Relaxed structures from a DFT study of Fe on Co's site at the prismatic ⟨a⟩ edge dislocation in Co (P63/mmc)

They can include metastable forms and reference structures, such as a clean host or a free molecule. Learned potentials proposed many of the starting structures, and made any amorphous part.

The defect in the dipole's cell (Co647Fe, net moment 1073.7 μB), relaxed in RPBE with the first 420 atoms held:
648
Lattice="34.2018 0 0 1.196 26.1624 0 0 0 8.156" pbc="T T T"
Co 23.13 1.136 0.001
Co 25.724 1.114 0.001
Co 20.522 1.218 0.001
Co 28.325 1.156 0.001
Co 30.947 1.248 0.001
Co 17.907 1.325 0.001
Co 15.282 1.448 0.001
Co 33.582 1.363 0.001
Co 12.645 1.569 0.001
Co 10.004 1.654 0.001
Co 21.863 3.33 0.001
Co 24.433 3.286 0.001
Co 27.003 3.29 0.001
Co 29.584 3.343 0.001
Co 19.279 3.416 0.001
Co 32.184 3.433 0.001
Co 0.604 3.548 0.001
Co 16.681 3.523 0.001
Co 14.055 3.643 0.001
Co 3.256 3.677 0.001
Co 5.948 3.788 0.001
Co 8.689 3.794 0.001
Co 11.393 3.764 0.001
Co 20.625 5.539 0.001
Co 23.17 5.476 0.001
Co 25.712 5.454 0
Co 28.258 5.478 0
Co 30.814 5.542 0
Co 18.069 5.632 0.001
Co 33.387 5.639 0
Co 15.489 5.74 0.001
Co 1.791 5.756 0
Co 4.462 5.893 0
Co 12.86 5.859 0.001
Co 7.307 5.96 0.001
Co 10.089 5.976 0.001
Co 24.451 7.643 0
Co 26.961 7.641 0
Co 21.945 7.691 0.001
Co 29.471 7.686 0
Co 19.448 7.778 0.001
Co 31.973 7.774 0
Co 16.964 7.889 0.001
Co 34.456 7.896 0.001
Co 14.511 8.026 0.001
Co 2.693 8.055 0.001
Co 12.108 8.194 0.001
Co 5.075 8.252 0.001
Co 7.418 8.374 0.002
Co 9.756 8.363 0.001
Co 25.699 9.824 0
Co 28.177 9.848 0
Co 20.755 9.941 0.001
Co 23.222 9.857 0
Co 30.647 9.928 0
Co 33.101 10.05 0.001
Co 18.301 10.056 0.001
Co 1.332 10.203 0.001
Co 15.864 10.191 0.001
Co 13.442 10.341 0.001
Co 24.464 12.03 0
Co 26.921 12.021 0
Co 22.016 12.106 0.001
Co 29.372 12.085 0
Co 19.579 12.227 0.001
Co 31.811 12.207 0.001
Co 17.148 12.363 0.001
Co 25.688 14.207 0
Co 28.122 14.243 0
Co 23.255 14.27 0
Co 20.83 14.395 0.001
Co 30.55 14.361 0
Co 18.404 14.535 0.001
Co 24.494 16.426 0
Co 26.886 16.402 0
Co 29.284 16.504 0
Co 22.092 16.554 0.001
Co 19.679 16.699 0.001
Co 17.246 16.829 0.001
Co 23.391 18.729 0.001
Co 25.705 18.685 0
Co 28.006 18.699 0
Co 30.348 18.81 0.001
Co 21.021 18.854 0.001
Co 18.587 18.973 0.001
Co 22.736 20.983 0.001
Co 25.505 20.987 0.001
Co 28.481 20.964 0.001
Co 31.164 21.04 0.001
Co 20.099 21.076 0.001
Co 17.513 21.182 0.001
Co 24.211 23.03 0.001
Co 26.966 22.966 0.001
Co 21.553 23.127 0.001
Co 29.68 23.074 0.001
Co 18.925 23.246 0.001
Co 32.335 23.191 0.001
Co 16.319 23.366 0.001
Co 25.616 25.117 0.001
Co 28.252 25.14 0.001
Co 22.968 25.197 0.001
Co 30.901 25.236 0.001
Co 20.338 25.301 0.001
Co 17.711 25.425 0.001
Co 33.546 25.354 0.001
Co 15.089 25.548 0.001
Co 21.805 0.52 2.04
Co 24.421 0.459 2.04
Co 27.035 0.479 2.04
Co 19.189 0.621 2.04
Co 29.657 0.562 2.04
Co 16.566 0.744 2.04
Co 32.291 0.679 2.04
Co 13.939 0.867 2.04
Co 11.309 0.97 2.04
Co 23.138 2.623 2.04
Co 25.718 2.604 2.04
Co 28.304 2.644 2.04
Co 20.552 2.698 2.04
Co 30.901 2.732 2.04
Co 17.96 2.802 2.04
Co 33.513 2.845 2.04
Co 15.352 2.922 2.04
Co 1.942 2.969 2.04
Co 12.724 3.042 2.04
Co 4.597 3.087 2.04
Co 10.064 3.137 2.04
Co 7.308 3.195 2.04
Co 21.884 4.802 2.04
Co 24.435 4.759 2.039
Co 26.988 4.764 2.04
Co 29.547 4.817 2.04
Co 19.329 4.884 2.04
Co 32.116 4.905 2.04
Co 0.498 5.011 2.04
Co 16.766 4.986 2.04
Co 3.113 5.12 2.04
Co 14.178 5.092 2.04
Co 5.794 5.2 2.04
Co 8.76 5.176 2.04
Co 11.54 5.184 2.04
Co 23.183 6.936 2.039
Co 25.704 6.915 2.039
Co 28.227 6.94 2.039
Co 20.671 6.998 2.04
Co 30.746 7.003 2.039
Co 18.172 7.089 2.04
Co 33.251 7.098 2.04
Co 1.523 7.213 2.04
Co 15.695 7.195 2.04
Co 3.937 7.349 2.04
Co 13.263 7.314 2.04
Co 10.896 7.438 2.04
Co 6.281 7.463 2.041
Co 8.582 7.479 2.041
Co 21.96 9.141 2.04
Co 24.448 9.093 2.039
Co 26.944 9.091 2.039
Co 29.437 9.137 2.039
Co 19.489 9.227 2.04
Co 31.914 9.225 2.04
Co 17.037 9.339 2.04
Co 34.367 9.346 2.04
Co 2.593 9.495 2.04
Co 14.605 9.47 2.04
Co 12.192 9.616 2.04
Co 23.212 11.297 2.04
Co 25.688 11.263 2.039
Co 28.169 11.288 2.039
Co 20.752 11.383 2.04
Co 30.635 11.369 2.039
Co 18.31 11.501 2.04
Co 33.081 11.494 2.04
Co 15.879 11.634 2.04
Co 26.918 13.445 2.039
Co 21.997 13.539 2.04
Co 24.45 13.456 2.039
Co 29.378 13.515 2.039
Co 31.818 13.644 2.04
Co 19.564 13.668 2.04
Co 17.136 13.806 2.04
Co 25.687 15.6 2.039
Co 28.112 15.644 2.039
Co 23.259 15.68 2.039
Co 20.842 15.829 2.04
Co 30.534 15.785 2.04
Co 18.42 15.979 2.04
Co 24.53 17.805 2.039
Co 26.868 17.79 2.039
Co 29.211 17.906 2.04
Co 22.177 17.977 2.04
Co 19.773 18.144 2.04
Co 24.181 20.189 2.04
Co 26.966 20.205 2.04
Co 21.416 20.31 2.04
Co 29.812 20.266 2.04
Co 18.789 20.428 2.04
Co 22.882 22.404 2.04
Co 25.585 22.369 2.04
Co 28.327 22.375 2.04
Co 20.222 22.526 2.04
Co 31.02 22.483 2.04
Co 17.597 22.646 2.04
Co 24.272 24.513 2.04
Co 26.94 24.482 2.04
Co 21.631 24.599 2.04
Co 29.596 24.552 2.04
Co 18.995 24.721 2.04
Co 32.25 24.669 2.04
Co 16.37 24.843 2.04
Co 23.13 1.136 4.079
Co 25.724 1.114 4.079
Co 20.522 1.218 4.079
Co 28.325 1.156 4.079
Co 30.947 1.248 4.079
Co 17.907 1.325 4.079
Co 15.282 1.448 4.079
Co 33.582 1.363 4.079
Co 12.645 1.569 4.079
Co 10.004 1.654 4.079
Co 21.863 3.33 4.079
Co 24.433 3.286 4.079
Co 27.003 3.29 4.079
Co 29.584 3.343 4.079
Co 19.279 3.416 4.079
Co 32.184 3.433 4.079
Co 0.604 3.548 4.078
Co 16.681 3.523 4.079
Co 14.055 3.643 4.079
Co 3.256 3.677 4.079
Co 5.948 3.788 4.079
Co 8.689 3.794 4.079
Co 11.393 3.764 4.079
Co 20.625 5.539 4.079
Co 23.17 5.476 4.079
Co 25.712 5.454 4.078
Co 28.258 5.478 4.078
Co 30.814 5.542 4.078
Co 18.069 5.632 4.079
Co 33.387 5.639 4.078
Co 15.489 5.74 4.079
Co 1.791 5.756 4.078
Co 4.462 5.893 4.078
Co 12.86 5.859 4.079
Co 7.307 5.96 4.079
Co 10.089 5.976 4.079
Co 24.451 7.643 4.078
Co 26.961 7.641 4.078
Co 21.945 7.691 4.079
Co 29.471 7.686 4.078
Co 19.448 7.778 4.079
Co 31.973 7.774 4.078
Co 16.964 7.889 4.079
Co 34.456 7.897 4.079
Co 14.511 8.026 4.079
Co 2.693 8.055 4.079
Co 12.108 8.194 4.079
Co 5.075 8.252 4.079
Co 7.418 8.374 4.08
Co 9.756 8.363 4.079
Co 25.699 9.824 4.078
Co 28.177 9.848 4.078
Co 20.755 9.941 4.079
Co 23.222 9.857 4.078
Co 30.647 9.928 4.078
Co 33.101 10.05 4.079
Co 18.301 10.056 4.079
Co 1.332 10.203 4.079
Co 15.864 10.191 4.079
Co 13.442 10.341 4.079
Co 24.464 12.03 4.078
Co 26.921 12.021 4.078
Co 22.016 12.106 4.079
Co 29.372 12.085 4.078
Co 19.579 12.227 4.079
Co 31.811 12.207 4.079
Co 17.148 12.363 4.079
Co 25.688 14.207 4.078
Co 28.122 14.243 4.078
Co 23.255 14.27 4.078
Co 20.83 14.395 4.079
Co 30.55 14.361 4.078
Co 18.404 14.535 4.079
Co 24.494 16.426 4.078
Co 26.886 16.402 4.078
Co 29.284 16.504 4.078
Co 22.092 16.554 4.079
Co 19.679 16.699 4.079
Co 17.246 16.829 4.079
Co 23.391 18.729 4.079
Co 25.705 18.685 4.078
Co 28.006 18.699 4.078
Co 30.348 18.81 4.079
Co 21.021 18.854 4.079
Co 18.587 18.973 4.079
Co 22.736 20.983 4.079
Co 25.505 20.987 4.079
Co 28.481 20.964 4.079
Co 31.164 21.04 4.079
Co 20.099 21.076 4.079
Co 17.513 21.182 4.079
Co 24.211 23.03 4.079
Co 26.966 22.966 4.079
Co 21.553 23.127 4.079
Co 29.68 23.074 4.079
Co 18.925 23.246 4.079
Co 32.335 23.191 4.079
Co 16.319 23.366 4.079
Co 25.616 25.117 4.079
Co 28.252 25.14 4.079
Co 22.968 25.197 4.079
Co 30.901 25.236 4.079
Co 20.338 25.301 4.079
Co 17.711 25.425 4.079
Co 33.546 25.354 4.079
Co 15.089 25.548 4.079
Co 21.805 0.52 6.118
Co 24.421 0.459 6.118
Co 27.035 0.479 6.118
Co 19.189 0.621 6.118
Co 29.657 0.562 6.118
Co 16.566 0.744 6.118
Co 32.291 0.679 6.118
Co 13.939 0.867 6.118
Co 11.309 0.97 6.118
Co 23.138 2.623 6.118
Co 25.718 2.604 6.118
Co 28.304 2.644 6.118
Co 20.552 2.698 6.118
Co 30.901 2.732 6.118
Co 17.96 2.802 6.118
Co 33.513 2.845 6.118
Co 15.352 2.922 6.118
Co 1.942 2.969 6.118
Co 12.724 3.042 6.118
Co 4.597 3.087 6.118
Co 10.064 3.137 6.118
Co 7.308 3.195 6.118
Co 21.884 4.802 6.118
Co 24.435 4.759 6.117
Co 26.988 4.764 6.118
Co 29.547 4.817 6.118
Co 19.329 4.884 6.118
Co 32.116 4.905 6.118
Co 0.498 5.011 6.118
Co 16.766 4.986 6.118
Co 3.113 5.12 6.118
Co 14.178 5.092 6.118
Co 5.794 5.2 6.118
Co 8.76 5.176 6.118
Co 11.54 5.184 6.118
Co 23.183 6.936 6.117
Co 25.704 6.915 6.117
Co 28.227 6.94 6.117
Co 20.671 6.998 6.118
Co 30.746 7.003 6.117
Co 18.172 7.089 6.118
Co 33.251 7.098 6.118
Co 1.523 7.213 6.118
Co 15.695 7.195 6.118
Co 3.937 7.349 6.118
Co 13.263 7.314 6.118
Co 10.896 7.438 6.118
Co 6.281 7.463 6.119
Co 8.582 7.479 6.119
Co 21.96 9.141 6.118
Co 24.448 9.093 6.117
Co 26.944 9.091 6.117
Co 29.437 9.137 6.117
Co 19.489 9.227 6.118
Co 31.914 9.225 6.118
Co 17.037 9.339 6.118
Co 34.367 9.346 6.118
Co 2.593 9.495 6.118
Co 14.605 9.47 6.118
Co 12.192 9.616 6.118
Co 23.212 11.297 6.118
Co 25.688 11.263 6.117
Co 28.169 11.288 6.117
Co 20.752 11.383 6.118
Co 30.635 11.369 6.117
Co 18.31 11.501 6.118
Co 33.081 11.494 6.118
Co 15.879 11.634 6.118
Co 26.918 13.445 6.117
Co 21.997 13.539 6.118
Co 24.45 13.456 6.117
Co 29.378 13.515 6.117
Co 31.818 13.644 6.118
Co 19.564 13.668 6.118
Co 17.136 13.806 6.118
Co 25.687 15.6 6.117
Co 28.112 15.644 6.117
Co 23.259 15.68 6.117
Co 20.842 15.829 6.118
Co 30.534 15.785 6.118
Co 18.42 15.979 6.118
Co 24.53 17.805 6.117
Co 26.868 17.79 6.117
Co 29.211 17.906 6.117
Co 22.177 17.977 6.118
Co 19.773 18.144 6.118
Co 24.181 20.189 6.118
Co 26.966 20.205 6.118
Co 21.416 20.31 6.118
Co 29.812 20.266 6.118
Co 18.789 20.428 6.118
Co 22.882 22.404 6.118
Co 25.585 22.369 6.118
Co 28.327 22.375 6.118
Co 20.222 22.526 6.118
Co 31.02 22.483 6.118
Co 17.597 22.646 6.118
Co 24.272 24.513 6.118
Co 26.94 24.482 6.118
Co 21.631 24.599 6.118
Co 29.596 24.552 6.118
Co 18.995 24.721 6.118
Co 32.25 24.669 6.118
Co 16.37 24.843 6.118
Co 2.027 1.49 0.001
Co 4.681 1.609 0.001
Co 7.336 1.68 0.001
Co 3.75 10.373 0.001
Co 6.171 10.516 0.002
Co 11.025 10.488 0.001
Co 8.597 10.565 0.001
Co 34.24 12.359 0.001
Co 2.465 12.515 0.001
Co 14.72 12.501 0.001
Co 4.905 12.645 0.001
Co 12.286 12.629 0.001
Co 7.365 12.716 0.002
Co 9.833 12.709 0.001
Co 32.974 14.516 0.001
Co 1.203 14.666 0.001
Co 15.973 14.668 0.001
Co 3.648 14.792 0.002
Co 13.53 14.786 0.001
Co 6.114 14.872 0.001
Co 8.593 14.899 0.001
Co 11.07 14.87 0.002
Co 31.691 16.664 0.001
Co 34.119 16.813 0.001
Co 2.37 16.936 0.002
Co 14.794 16.941 0.001
Co 12.321 17.026 0.002
Co 7.337 17.066 0.022
Co 32.76 18.947 0.001
Co 1.029 19.063 0.001
Co 16.11 19.08 0.001
Co 3.532 19.16 0.001
Co 6.047 19.226 0.022
Co 11.101 19.232 0.001
Co 13.611 19.17 0.001
Co 8.584 19.252 0.022
Co 33.779 21.149 0.001
Co 2.16 21.258 0.002
Co 4.727 21.346 0.001
Co 14.952 21.285 0.001
Co 9.849 21.408 0.001
Co 12.399 21.366 0.002
Co 34.965 23.316 0.001
Co 3.376 23.43 0.001
Co 5.975 23.516 0.002
Co 11.142 23.544 0.001
Co 13.728 23.471 0.001
Co 8.561 23.558 0.002
Co 1.985 25.482 0.001
Co 4.62 25.599 0.001
Co 12.473 25.647 0.001
Co 7.243 25.683 0.001
Co 9.857 25.705 0.001
Co 0.73 0.806 2.04
Co 3.376 0.924 2.04
Co 6.025 1.021 2.04
Co 8.662 1.047 2.04
Co 5.001 9.655 2.04
Co 9.79 9.741 2.04
Co 7.399 9.76 2.041
Co 1.31 11.643 2.04
Co 3.733 11.797 2.04
Co 13.454 11.774 2.04
Co 6.161 11.918 2.041
Co 11.029 11.897 2.04
Co 8.596 11.957 2.04
Co 34.245 13.8 2.04
Co 14.705 13.942 2.04
Co 2.472 13.953 2.04
Co 4.91 14.075 2.04
Co 7.362 14.142 2.04
Co 9.82 14.135 2.04
Co 12.268 14.062 2.04
Co 32.951 15.956 2.04
Co 1.182 16.109 2.04
Co 15.982 16.112 2.04
Co 3.636 16.234 2.04
Co 13.528 16.227 2.04
Co 6.102 16.311 2.04
Co 8.587 16.337 2.04
Co 11.06 16.31 2.04
Co 31.59 18.103 2.04
Co 17.319 18.279 2.04
Co 34.027 18.263 2.04
Co 2.306 18.387 2.04
Co 14.835 18.39 2.04
Co 4.805 18.475 2.04
Co 7.32 18.524 2.04
Co 9.836 18.522 2.04
Co 12.338 18.475 2.04
Co 32.485 20.404 2.04
Co 16.211 20.536 2.04
Co 35.092 20.522 2.04
Co 3.464 20.62 2.04
Co 13.656 20.628 2.04
Co 6.02 20.691 2.04
Co 8.57 20.716 2.04
Co 11.111 20.69 2.04
Co 33.673 22.613 2.04
Co 2.093 22.729 2.04
Co 4.693 22.821 2.04
Co 12.417 22.837 2.04
Co 15 22.752 2.04
Co 7.276 22.872 2.04
Co 9.847 22.881 2.04
Co 34.896 24.798 2.04
Co 3.329 24.914 2.04
Co 5.953 25.006 2.04
Co 11.149 25.031 2.04
Co 13.756 24.95 2.04
Co 8.555 25.05 2.04
Co 2.027 1.49 4.079
Co 4.681 1.609 4.079
Co 7.336 1.68 4.079
Co 3.75 10.373 4.079
Co 6.171 10.516 4.08
Co 11.025 10.488 4.079
Co 8.597 10.565 4.08
Co 34.24 12.359 4.079
Co 2.465 12.515 4.079
Co 14.72 12.501 4.079
Co 4.905 12.645 4.08
Co 12.286 12.629 4.079
Co 7.365 12.716 4.078
Co 9.833 12.709 4.08
Co 32.974 14.515 4.079
Co 1.203 14.666 4.079
Co 15.973 14.668 4.079
Co 3.648 14.793 4.078
Co 13.53 14.786 4.079
Co 6.114 14.872 4.08
Co 8.593 14.899 4.08
Co 11.07 14.87 4.078
Co 31.691 16.664 4.079
Co 34.119 16.813 4.079
Co 2.37 16.936 4.078
Co 14.794 16.941 4.079
Co 4.848 17.027 4.086
Co 12.321 17.026 4.078
Co 7.337 17.066 4.059
Co 9.83 17.075 4.085
Co 32.76 18.947 4.079
Co 1.029 19.063 4.08
Co 16.11 19.08 4.079
Co 3.532 19.16 4.08
Co 6.047 19.226 4.059
Co 11.101 19.232 4.079
Co 13.611 19.17 4.08
Co 8.584 19.252 4.058
Co 33.779 21.149 4.079
Co 2.16 21.258 4.078
Co 4.728 21.346 4.08
Co 14.952 21.285 4.079
Co 7.291 21.393 4.085
Co 9.849 21.408 4.079
Co 12.399 21.366 4.078
Co 34.965 23.316 4.079
Co 3.376 23.43 4.079
Co 5.975 23.516 4.078
Co 11.142 23.544 4.079
Co 13.728 23.471 4.079
Co 8.561 23.558 4.078
Co 1.985 25.482 4.079
Co 4.62 25.599 4.079
Co 12.473 25.647 4.079
Co 7.243 25.683 4.079
Co 9.856 25.705 4.079
Co 0.73 0.806 6.118
Co 3.376 0.924 6.118
Co 6.025 1.021 6.118
Co 8.662 1.047 6.118
Co 5.001 9.655 6.118
Co 9.791 9.74 6.118
Co 7.399 9.76 6.119
Co 1.31 11.644 6.118
Co 3.733 11.797 6.118
Co 13.454 11.774 6.118
Co 6.161 11.918 6.118
Co 11.028 11.897 6.118
Co 8.596 11.957 6.118
Co 34.245 13.8 6.118
Co 14.705 13.942 6.118
Co 2.472 13.952 6.118
Co 4.911 14.077 6.118
Co 7.362 14.138 6.118
Co 9.819 14.137 6.118
Co 12.267 14.062 6.118
Co 32.951 15.956 6.118
Co 1.181 16.109 6.118
Co 15.982 16.113 6.118
Co 3.633 16.232 6.118
Co 13.529 16.227 6.118
Co 6.102 16.305 6.118
Co 8.587 16.332 6.118
Co 11.063 16.308 6.118
Co 31.59 18.103 6.118
Co 17.319 18.279 6.118
Co 34.027 18.263 6.118
Co 2.308 18.387 6.118
Co 14.835 18.39 6.118
Co 4.8 18.476 6.118
Fe 7.32 18.53 6.118
Co 9.84 18.523 6.118
Co 12.337 18.476 6.118
Co 32.485 20.404 6.118
Co 16.211 20.536 6.118
Co 35.091 20.522 6.118
Co 3.46 20.622 6.118
Co 13.656 20.629 6.118
Co 6.015 20.696 6.118
Co 8.575 20.721 6.118
Co 11.114 20.692 6.118
Co 33.673 22.613 6.118
Co 2.092 22.729 6.118
Co 4.693 22.82 6.118
Co 12.418 22.837 6.118
Co 15 22.752 6.118
Co 7.276 22.877 6.118
Co 9.847 22.88 6.118
Co 34.896 24.798 6.118
Co 3.329 24.914 6.118
Co 5.952 25.006 6.118
Co 11.149 25.031 6.118
Co 13.756 24.951 6.118
Co 8.556 25.05 6.118
Co 4.848 17.027 8.151
Co 9.83 17.075 8.151
Co 7.291 21.393 8.151

The host alone in the perfect supercell (Co256, net moment 423.7 μB), relaxed in RPBE:
256
Lattice="20.1267 0 0 10.0633 17.4302 0 0 0 8.156" pbc="T T T"
Co 2.516 1.453 0
Co 5.032 1.453 0
Co 7.548 1.453 0
Co 10.063 1.453 0
Co 12.579 1.453 0
Co 15.095 1.453 0
Co 17.611 1.453 0
Co 20.127 1.453 0
Co 3.774 3.631 0
Co 6.29 3.631 0
Co 8.805 3.631 0
Co 11.321 3.631 0
Co 13.837 3.631 0
Co 16.353 3.631 0
Co 18.869 3.631 0
Co 21.385 3.631 0
Co 5.032 5.81 0
Co 7.548 5.81 0
Co 10.063 5.81 0
Co 12.579 5.81 0
Co 15.095 5.81 0
Co 17.611 5.81 0
Co 20.127 5.81 0
Co 22.642 5.81 0
Co 6.29 7.989 0
Co 8.805 7.989 0
Co 11.321 7.989 0
Co 13.837 7.989 0
Co 16.353 7.989 0
Co 18.869 7.989 0
Co 21.385 7.989 0
Co 23.9 7.989 0
Co 7.548 10.168 0
Co 10.063 10.168 0
Co 12.579 10.168 0
Co 15.095 10.168 0
Co 17.611 10.168 0
Co 20.127 10.168 0
Co 22.642 10.168 0
Co 25.158 10.168 0
Co 8.805 12.346 0
Co 11.321 12.346 0
Co 13.837 12.346 0
Co 16.353 12.346 0
Co 18.869 12.346 0
Co 21.385 12.346 0
Co 23.9 12.346 0
Co 26.416 12.346 0
Co 10.063 14.525 0
Co 12.579 14.525 0
Co 15.095 14.525 0
Co 17.611 14.525 0
Co 20.127 14.525 0
Co 22.642 14.525 0
Co 25.158 14.525 0
Co 27.674 14.525 0
Co 11.321 16.704 0
Co 13.837 16.704 0
Co 16.353 16.704 0
Co 18.869 16.704 0
Co 21.385 16.704 0
Co 23.9 16.704 0
Co 26.416 16.704 0
Co 28.932 16.704 0
Co 1.258 0.726 2.039
Co 3.774 0.726 2.039
Co 6.29 0.726 2.039
Co 8.805 0.726 2.039
Co 11.321 0.726 2.039
Co 13.837 0.726 2.039
Co 16.353 0.726 2.039
Co 18.869 0.726 2.039
Co 2.516 2.905 2.039
Co 5.032 2.905 2.039
Co 7.548 2.905 2.039
Co 10.063 2.905 2.039
Co 12.579 2.905 2.039
Co 15.095 2.905 2.039
Co 17.611 2.905 2.039
Co 20.127 2.905 2.039
Co 3.774 5.084 2.039
Co 6.29 5.084 2.039
Co 8.805 5.084 2.039
Co 11.321 5.084 2.039
Co 13.837 5.084 2.039
Co 16.353 5.084 2.039
Co 18.869 5.084 2.039
Co 21.385 5.084 2.039
Co 5.032 7.263 2.039
Co 7.548 7.263 2.039
Co 10.063 7.263 2.039
Co 12.579 7.263 2.039
Co 15.095 7.263 2.039
Co 17.611 7.263 2.039
Co 20.127 7.263 2.039
Co 22.642 7.263 2.039
Co 6.29 9.441 2.039
Co 8.805 9.441 2.039
Co 11.321 9.441 2.039
Co 13.837 9.441 2.039
Co 16.353 9.441 2.039
Co 18.869 9.441 2.039
Co 21.385 9.441 2.039
Co 23.9 9.441 2.039
Co 7.548 11.62 2.039
Co 10.063 11.62 2.039
Co 12.579 11.62 2.039
Co 15.095 11.62 2.039
Co 17.611 11.62 2.039
Co 20.127 11.62 2.039
Co 22.642 11.62 2.039
Co 25.158 11.62 2.039
Co 8.805 13.799 2.039
Co 11.321 13.799 2.039
Co 13.837 13.799 2.039
Co 16.353 13.799 2.039
Co 18.869 13.799 2.039
Co 21.385 13.799 2.039
Co 23.9 13.799 2.039
Co 26.416 13.799 2.039
Co 10.063 15.978 2.039
Co 12.579 15.978 2.039
Co 15.095 15.978 2.039
Co 17.611 15.978 2.039
Co 20.127 15.978 2.039
Co 22.642 15.978 2.039
Co 25.158 15.978 2.039
Co 27.674 15.978 2.039
Co 2.516 1.453 4.078
Co 5.032 1.453 4.078
Co 7.548 1.453 4.078
Co 10.063 1.453 4.078
Co 12.579 1.453 4.078
Co 15.095 1.453 4.078
Co 17.611 1.453 4.078
Co 20.127 1.453 4.078
Co 3.774 3.631 4.078
Co 6.29 3.631 4.078
Co 8.805 3.631 4.078
Co 11.321 3.631 4.078
Co 13.837 3.631 4.078
Co 16.353 3.631 4.078
Co 18.869 3.631 4.078
Co 21.385 3.631 4.078
Co 5.032 5.81 4.078
Co 7.548 5.81 4.078
Co 10.063 5.81 4.078
Co 12.579 5.81 4.078
Co 15.095 5.81 4.078
Co 17.611 5.81 4.078
Co 20.127 5.81 4.078
Co 22.642 5.81 4.078
Co 6.29 7.989 4.078
Co 8.805 7.989 4.078
Co 11.321 7.989 4.078
Co 13.837 7.989 4.078
Co 16.353 7.989 4.078
Co 18.869 7.989 4.078
Co 21.385 7.989 4.078
Co 23.9 7.989 4.078
Co 7.548 10.168 4.078
Co 10.063 10.168 4.078
Co 12.579 10.168 4.078
Co 15.095 10.168 4.078
Co 17.611 10.168 4.078
Co 20.127 10.168 4.078
Co 22.642 10.168 4.078
Co 25.158 10.168 4.078
Co 8.805 12.346 4.078
Co 11.321 12.346 4.078
Co 13.837 12.346 4.078
Co 16.353 12.346 4.078
Co 18.869 12.346 4.078
Co 21.385 12.346 4.078
Co 23.9 12.346 4.078
Co 26.416 12.346 4.078
Co 10.063 14.525 4.078
Co 12.579 14.525 4.078
Co 15.095 14.525 4.078
Co 17.611 14.525 4.078
Co 20.127 14.525 4.078
Co 22.642 14.525 4.078
Co 25.158 14.525 4.078
Co 27.674 14.525 4.078
Co 11.321 16.704 4.078
Co 13.837 16.704 4.078
Co 16.353 16.704 4.078
Co 18.869 16.704 4.078
Co 21.385 16.704 4.078
Co 23.9 16.704 4.078
Co 26.416 16.704 4.078
Co 28.932 16.704 4.078
Co 1.258 0.726 6.117
Co 3.774 0.726 6.117
Co 6.29 0.726 6.117
Co 8.805 0.726 6.117
Co 11.321 0.726 6.117
Co 13.837 0.726 6.117
Co 16.353 0.726 6.117
Co 18.869 0.726 6.117
Co 2.516 2.905 6.117
Co 5.032 2.905 6.117
Co 7.548 2.905 6.117
Co 10.063 2.905 6.117
Co 12.579 2.905 6.117
Co 15.095 2.905 6.117
Co 17.611 2.905 6.117
Co 20.127 2.905 6.117
Co 3.774 5.084 6.117
Co 6.29 5.084 6.117
Co 8.805 5.084 6.117
Co 11.321 5.084 6.117
Co 13.837 5.084 6.117
Co 16.353 5.084 6.117
Co 18.869 5.084 6.117
Co 21.385 5.084 6.117
Co 5.032 7.263 6.117
Co 7.548 7.263 6.117
Co 10.063 7.263 6.117
Co 12.579 7.263 6.117
Co 15.095 7.263 6.117
Co 17.611 7.263 6.117
Co 20.127 7.263 6.117
Co 22.642 7.263 6.117
Co 6.29 9.441 6.117
Co 8.805 9.441 6.117
Co 11.321 9.441 6.117
Co 13.837 9.441 6.117
Co 16.353 9.441 6.117
Co 18.869 9.441 6.117
Co 21.385 9.441 6.117
Co 23.9 9.441 6.117
Co 7.548 11.62 6.117
Co 10.063 11.62 6.117
Co 12.579 11.62 6.117
Co 15.095 11.62 6.117
Co 17.611 11.62 6.117
Co 20.127 11.62 6.117
Co 22.642 11.62 6.117
Co 25.158 11.62 6.117
Co 8.805 13.799 6.117
Co 11.321 13.799 6.117
Co 13.837 13.799 6.117
Co 16.353 13.799 6.117
Co 18.869 13.799 6.117
Co 21.385 13.799 6.117
Co 23.9 13.799 6.117
Co 26.416 13.799 6.117
Co 10.063 15.978 6.117
Co 12.579 15.978 6.117
Co 15.095 15.978 6.117
Co 17.611 15.978 6.117
Co 20.127 15.978 6.117
Co 22.642 15.978 6.117
Co 25.158 15.978 6.117
Co 27.674 15.978 6.117
